Relaxed surfaces of InHf4N3 (P63/mmc)

Miller indices refer to the conventional cell with roughly a = 3.2 Å, c = 25.4 Å. A slab's termination, or an adsorbate's site, needn't be the most stable one. Unless it was free, the lattice is the bulk crystal's, which may come from another functional.

A (0001) slab (8 Hf, 2 In and 6 N atoms), relaxed in RPBE with the first 11 atoms held:
16
Lattice="3.2434 0 0 -1.6217 2.8089 0 0 0 38.2009" pbc="T T F"
N 0 0 11.42
Hf 0 1.873 12.787
N 1.622 0.936 14.043
Hf 0 0 15.34
In 0 1.873 17.847
Hf 0 0 20.354
N 1.622 0.936 21.651
Hf 0 1.873 22.907
N 0 0 24.274
Hf 1.622 0.936 25.641
N 0 1.873 26.897
Hf 0 0 7.501
N 0 1.873 8.809
Hf 1.622 0.936 10.048
Hf 0 0 28.198
In 1.622 0.936 30.791

A (0001) slab with H added as an adsorbate (1 H, 24 Hf, 6 In and 18 N atoms), relaxed in RPBE with the first 39 atoms held:
49
Lattice="0 5.6178 0 -4.8651 2.8089 0 0 0 38.2009" pbc="T T F"
In -1.622 0.936 6.16
In -3.243 3.745 6.16
In 0 3.745 6.16
Hf 0 0 8.753
Hf -1.622 2.809 8.753
Hf -3.243 5.618 8.753
N -3.243 1.873 10.054
N 0 1.873 10.054
N -1.622 4.681 10.054
Hf -1.622 0.936 11.31
Hf -3.243 3.745 11.31
Hf 0 3.745 11.31
N 0 0 12.677
N -1.622 2.809 12.677
N -3.243 5.618 12.677
Hf -3.243 1.873 14.044
Hf 0 1.873 14.044
Hf -1.622 4.681 14.044
N -1.622 0.936 15.3
N -3.243 3.745 15.3
N 0 3.745 15.3
Hf 0 0 16.597
Hf -1.622 2.809 16.597
Hf -3.243 5.618 16.597
In -3.243 1.873 19.104
In 0 1.873 19.104
In -1.622 4.681 19.104
Hf 0 0 21.611
Hf -1.622 2.809 21.611
Hf -3.243 5.618 21.611
N -1.622 0.936 22.908
N -3.243 3.745 22.908
N 0 3.745 22.908
Hf -3.243 1.873 24.164
Hf 0 1.873 24.164
Hf -1.622 4.681 24.164
N 0 0 25.531
N -1.622 2.809 25.531
N -3.243 5.618 25.531
Hf -1.622 0.936 26.903
Hf -3.243 3.745 26.903
Hf 0 3.745 26.884
N 0 1.897 28.149
N -1.6 4.669 28.149
N -3.265 7.478 28.149
Hf 0 0.006 29.431
Hf -1.627 2.806 29.431
Hf -3.238 5.615 29.431
H -0.001 3.746 30.399

A (0001) slab with H added as an adsorbate (1 H, 24 Hf, 6 In and 18 N atoms), relaxed in RPBE with the first 39 atoms held:
49
Lattice="0 5.6178 0 -4.8651 2.8089 0 0 0 38.2009" pbc="T T F"
In -1.622 0.936 6.16
In -3.243 3.745 6.16
In 0 3.745 6.16
Hf 0 0 8.753
Hf -1.622 2.809 8.753
Hf -3.243 5.618 8.753
N -3.243 1.873 10.054
N 0 1.873 10.054
N -1.622 4.681 10.054
Hf -1.622 0.936 11.31
Hf -3.243 3.745 11.31
Hf 0 3.745 11.31
N 0 0 12.677
N -1.622 2.809 12.677
N -3.243 5.618 12.677
Hf -3.243 1.873 14.044
Hf 0 1.873 14.044
Hf -1.622 4.681 14.044
N -1.622 0.936 15.3
N -3.243 3.745 15.3
N 0 3.745 15.3
Hf 0 0 16.597
Hf -1.622 2.809 16.597
Hf -3.243 5.618 16.597
In -3.243 1.873 19.104
In 0 1.873 19.104
In -1.622 4.681 19.104
Hf 0 0 21.611
Hf -1.622 2.809 21.611
Hf -3.243 5.618 21.611
N -1.622 0.936 22.908
N -3.243 3.745 22.908
N 0 3.745 22.908
Hf -3.243 1.873 24.164
Hf 0 1.873 24.164
Hf -1.622 4.681 24.164
N 0 0 25.531
N -1.622 2.809 25.531
N -3.243 5.618 25.531
Hf -1.615 0.932 26.891
Hf -0.007 3.741 26.891
Hf -3.243 3.753 26.891
N -3.243 1.873 28.096
N 0 1.873 28.153
N -1.622 4.681 28.153
Hf -4.839 2.794 29.448
Hf -1.648 2.794 29.448
Hf -3.243 5.648 29.448
H -3.243 1.873 30.574

A (0001) slab with N added as an adsorbate (24 Hf, 6 In and 19 N atoms), relaxed in RPBE with the first 39 atoms held:
49
Lattice="0 5.6178 0 -4.8651 2.8089 0 0 0 38.2009" pbc="T T F"
In -1.622 0.936 6.16
In -3.243 3.745 6.16
In 0 3.745 6.16
Hf 0 0 8.753
Hf -1.622 2.809 8.753
Hf -3.243 5.618 8.753
N -3.243 1.873 10.054
N 0 1.873 10.054
N -1.622 4.681 10.054
Hf -1.622 0.936 11.31
Hf -3.243 3.745 11.31
Hf 0 3.745 11.31
N 0 0 12.677
N -1.622 2.809 12.677
N -3.243 5.618 12.677
Hf -3.243 1.873 14.044
Hf 0 1.873 14.044
Hf -1.622 4.681 14.044
N -1.622 0.936 15.3
N -3.243 3.745 15.3
N 0 3.745 15.3
Hf 0 0 16.597
Hf -1.622 2.809 16.597
Hf -3.243 5.618 16.597
In -3.243 1.873 19.104
In 0 1.873 19.104
In -1.622 4.681 19.104
Hf 0 0 21.611
Hf -1.622 2.809 21.611
Hf -3.243 5.618 21.611
N -1.622 0.936 22.908
N -3.243 3.745 22.908
N 0 3.745 22.908
Hf -3.243 1.873 24.164
Hf 0 1.873 24.164
Hf -1.622 4.681 24.164
N 0 0 25.531
N -1.622 2.809 25.531
N -3.243 5.618 25.531
Hf -1.622 0.936 26.888
Hf -3.243 3.745 26.851
Hf 0 3.745 26.888
N -3.243 1.894 28.168
N -4.847 4.671 28.168
N -1.64 4.671 28.168
Hf -4.781 2.858 29.514
Hf -1.706 2.857 29.515
Hf -3.244 5.52 29.515
N -3.244 3.745 30.572
